Relaxed structures from a DFT study of Ir(MeCp)(chd) adsorbed on Ir(111) precovered with 1.2 (MeCp) per nm²

They can include metastable forms and reference structures, such as a clean host or a free molecule. Learned potentials proposed many of the starting structures, and made any amorphous part.

A slab (C24H29Ir151), relaxed in rev-vdW-DF2 with the first 100 atoms held:
204
Lattice="13.643 0 0 -6.8215 11.8152 0 0 0 32.5" pbc="T T F"
Ir 1.364 0.788 6
Ir 4.093 0.788 6
Ir 6.821 0.788 6
Ir 9.55 0.788 6
Ir 12.279 0.788 6
Ir 0 3.151 6
Ir 2.729 3.151 6
Ir 5.457 3.151 6
Ir 8.186 3.151 6
Ir 10.914 3.151 6
Ir -1.364 5.514 6
Ir 1.364 5.514 6
Ir 4.093 5.514 6
Ir 6.822 5.514 6
Ir 9.55 5.514 6
Ir -2.729 7.877 6
Ir 0 7.877 6
Ir 2.729 7.877 6
Ir 5.457 7.877 6
Ir 8.186 7.877 6
Ir -4.093 10.24 6
Ir -1.364 10.24 6
Ir 1.364 10.24 6
Ir 4.093 10.24 6
Ir 6.822 10.24 6
Ir 0 0 8.228
Ir 2.729 0 8.228
Ir 5.457 0 8.228
Ir 8.186 0 8.228
Ir 10.914 0 8.228
Ir -1.364 2.363 8.228
Ir 1.364 2.363 8.228
Ir 4.093 2.363 8.228
Ir 6.822 2.363 8.228
Ir 9.55 2.363 8.228
Ir -2.729 4.726 8.228
Ir 0 4.726 8.228
Ir 2.729 4.726 8.228
Ir 5.457 4.726 8.228
Ir 8.186 4.726 8.228
Ir -4.093 7.089 8.228
Ir -1.364 7.089 8.228
Ir 1.364 7.089 8.228
Ir 4.093 7.089 8.228
Ir 6.821 7.089 8.228
Ir -5.457 9.452 8.228
Ir -2.729 9.452 8.228
Ir 0 9.452 8.228
Ir 2.729 9.452 8.228
Ir 5.457 9.452 8.228
Ir 0 1.575 10.456
Ir 2.729 1.575 10.456
Ir 5.457 1.575 10.456
Ir 8.186 1.575 10.456
Ir 10.914 1.575 10.456
Ir -1.364 3.938 10.456
Ir 1.364 3.938 10.456
Ir 4.093 3.938 10.456
Ir 6.822 3.938 10.456
Ir 9.55 3.938 10.456
Ir -2.729 6.301 10.456
Ir 0 6.301 10.456
Ir 2.729 6.301 10.456
Ir 5.457 6.301 10.456
Ir 8.186 6.301 10.456
Ir -4.093 8.665 10.456
Ir -1.364 8.665 10.456
Ir 1.364 8.665 10.456
Ir 4.093 8.665 10.456
Ir 6.821 8.665 10.456
Ir -5.457 11.027 10.456
Ir -2.729 11.027 10.456
Ir 0 11.027 10.456
Ir 2.729 11.027 10.456
Ir 5.457 11.027 10.456
Ir 1.364 0.788 12.684
Ir 4.093 0.788 12.684
Ir 6.821 0.788 12.684
Ir 9.55 0.788 12.684
Ir 12.279 0.788 12.684
Ir 0 3.151 12.684
Ir 2.729 3.151 12.684
Ir 5.457 3.151 12.684
Ir 8.186 3.151 12.684
Ir 10.914 3.151 12.684
Ir -1.364 5.514 12.684
Ir 1.364 5.514 12.684
Ir 4.093 5.514 12.684
Ir 6.822 5.514 12.684
Ir 9.55 5.514 12.684
Ir -2.729 7.877 12.684
Ir 0 7.877 12.684
Ir 2.729 7.877 12.684
Ir 5.457 7.877 12.684
Ir 8.186 7.877 12.684
Ir -4.093 10.24 12.684
Ir -1.364 10.24 12.684
Ir 1.364 10.24 12.684
Ir 4.093 10.24 12.684
Ir 6.822 10.24 12.684
Ir -1.363 2.364 14.889
Ir 1.368 2.361 14.899
Ir 4.092 2.362 14.898
Ir 6.817 2.362 14.894
Ir 9.55 2.362 14.889
Ir -2.727 4.735 14.897
Ir 0.005 4.732 14.892
Ir 2.728 4.743 14.92
Ir 5.452 4.739 14.908
Ir 8.183 4.731 14.892
Ir -4.096 7.109 14.918
Ir -1.364 7.103 14.911
Ir 1.38 7.085 14.914
Ir 4.09 7.091 14.919
Ir 6.815 7.091 14.907
Ir -5.446 9.444 14.916
Ir -0.008 9.446 14.911
Ir 2.741 9.44 14.911
Ir 5.443 9.444 14.92
Ir -2.733 9.452 14.919
Ir -6.817 11.809 14.902
Ir -4.079 11.803 14.909
Ir -1.38 11.806 14.912
Ir 1.36 11.808 14.899
Ir 4.093 11.807 14.888
Ir -0.009 1.581 17.085
Ir 2.722 1.594 17.075
Ir 5.461 1.597 17.08
Ir 8.194 1.583 17.078
Ir 10.915 1.579 17.078
Ir -1.368 3.933 17.079
Ir 1.34 3.92 17.085
Ir 4.094 3.9 17.063
Ir 6.832 3.929 17.079
Ir 9.55 3.931 17.069
Ir -2.726 6.258 17.066
Ir -0.015 6.278 17.071
Ir 8.181 6.278 17.076
Ir 1.344 8.684 17.052
Ir 6.831 8.675 17.057
Ir -5.491 11.056 17.054
Ir 0.033 11.051 17.062
Ir 2.729 11.059 17.074
Ir 5.454 11.06 17.081
Ir 5.485 6.286 17.155
Ir -1.339 8.648 17.164
Ir 2.709 6.275 17.268
Ir -4.114 8.641 17.267
Ir 4.098 8.696 17.275
Ir -2.72 11.056 17.265
C 5.005 6.578 19.216
C -1.847 8.934 19.221
C 3.619 5.998 19.261
C 2.638 7.048 19.313
C 4.774 8.064 19.264
C 3.365 8.349 19.313
C -3.241 8.371 19.264
C -4.204 9.438 19.309
C -2.054 10.422 19.265
C -3.458 10.727 19.309
H 6.154 1.846 19.749
H 10.321 2.577 19.734
H 3.448 4.996 19.661
H -3.423 7.374 19.675
H 5.535 8.729 19.68
H -1.286 11.077 19.683
H -3.877 11.634 19.747
H 8.801 4.596 19.847
H 1.651 6.941 19.763
H 2.937 9.249 19.759
H -5.198 9.354 19.751
H 8.244 0.15 19.974
H 6.159 4.937 20.056
H 6.995 6.503 20.066
H -0.752 7.278 20.091
H 0.13 8.834 20.096
C 6.015 6.019 20.198
C -0.859 8.366 20.221
C 6.585 1.49 20.688
C 10.165 3.038 20.718
C 9.25 4.156 20.743
C 7.704 0.599 20.808
H -1.492 3.701 21.225
H 5.676 6.192 21.238
H -1.204 8.562 21.254
H 4.784 3.455 21.524
H 11.816 2.012 21.622
C 11.376 3.022 21.63
Ir 8.353 2.495 21.722
C 6.154 1.867 21.999
C 8.853 4.529 22.073
C 7.967 0.392 22.208
C 4.977 2.729 22.326
H 8.088 5.285 22.263
H 4.067 2.118 22.446
H 1.894 11.547 22.637
C 7.026 1.211 22.934
C 10.958 3.429 23.055
C 9.463 3.705 23.096
H 5.132 3.283 23.263
H -2.132 4.325 23.394
H 11.193 2.628 23.773
H 6.958 1.29 24.017
H 9.042 3.807 24.102
